Relaxed structures: Fm-3m Pt(111) on P6222 TaGe2(0001)

3 cells of Pt(111) on 1 of TaGe2(0001), with [11-2] along [11-20]; the film is strained by +2.7% and +2.7% in the plane and −3.2% along its normal. The learned potential PET-MAD placed the film on the substrate, for up to three pairs of terminations. DFT then relaxed up to 6 Å on each side of the interface, with the rest of the substrate held and the rest of the film rigid, and the same atoms of each slab alone.

The interface (Ge12Pt18Ta6), relaxed in r2SCAN+rVV10:
36
Lattice="4.9481 0 0 -2.474 4.2852 0 0 0 38.4" pbc="T T F"
Ge 3.684 0.716 6.992
Ge -1.198 3.585 6.991
Ta 1.244 2.143 7.246
Ge 1.22 0.669 9.329
Ta -1.236 2.143 9.331
Ge 1.258 3.618 9.329
Ta 2.474 0 11.559
Ge 0 1.402 11.559
Ge 2.474 2.883 11.559
Ge 3.727 0.703 13.814
Ta 1.237 2.142 13.795
Ge -1.249 3.58 13.814
Ge 1.194 0.701 16.039
Ge 1.283 3.585 16.037
Ta 3.708 2.142 16.096
Ta -0.026 4.229 18.196
Ge 0.014 1.447 18.428
Ge 2.482 2.887 18.427
Pt 4.098 0.12 20.409
Pt 1.715 1.498 20.389
Pt -0.781 2.989 20.471
Pt 0.855 0.112 22.696
Pt 3.323 1.52 22.707
Pt 0.866 2.958 22.697
Pt 2.498 0.072 24.916
Pt 0.029 1.508 24.896
Pt 2.501 2.937 24.895
Pt 4.15 0.072 27.065
Pt 1.676 1.5 27.065
Pt -0.798 2.929 27.065
Pt 0.852 0.074 29.239
Pt 3.326 1.502 29.239
Pt 0.852 2.931 29.239
Pt 2.501 0.077 31.452
Pt 0.027 1.505 31.452
Pt 2.501 2.934 31.452

The strained slab of Fm-3m Pt(111) alone (Pt18), relaxed in r2SCAN+rVV10:
18
Lattice="4.9481 0 0 -2.474 4.2852 0 0 0 24" pbc="T T F"
Pt 4.149 0.048 6.557
Pt 1.675 1.476 6.557
Pt -0.799 2.905 6.557
Pt 0.851 0.051 8.769
Pt 3.326 1.48 8.769
Pt 0.852 2.908 8.768
Pt 2.507 0.063 10.932
Pt 0.033 1.491 10.932
Pt 2.507 2.92 10.932
Pt 4.157 0.064 13.089
Pt 1.684 1.493 13.089
Pt -0.791 2.921 13.089
Pt 0.86 0.066 15.263
Pt 3.334 1.495 15.263
Pt 0.86 2.923 15.263
Pt 2.509 0.069 17.475
Pt 0.035 1.498 17.475
Pt 2.509 2.926 17.475
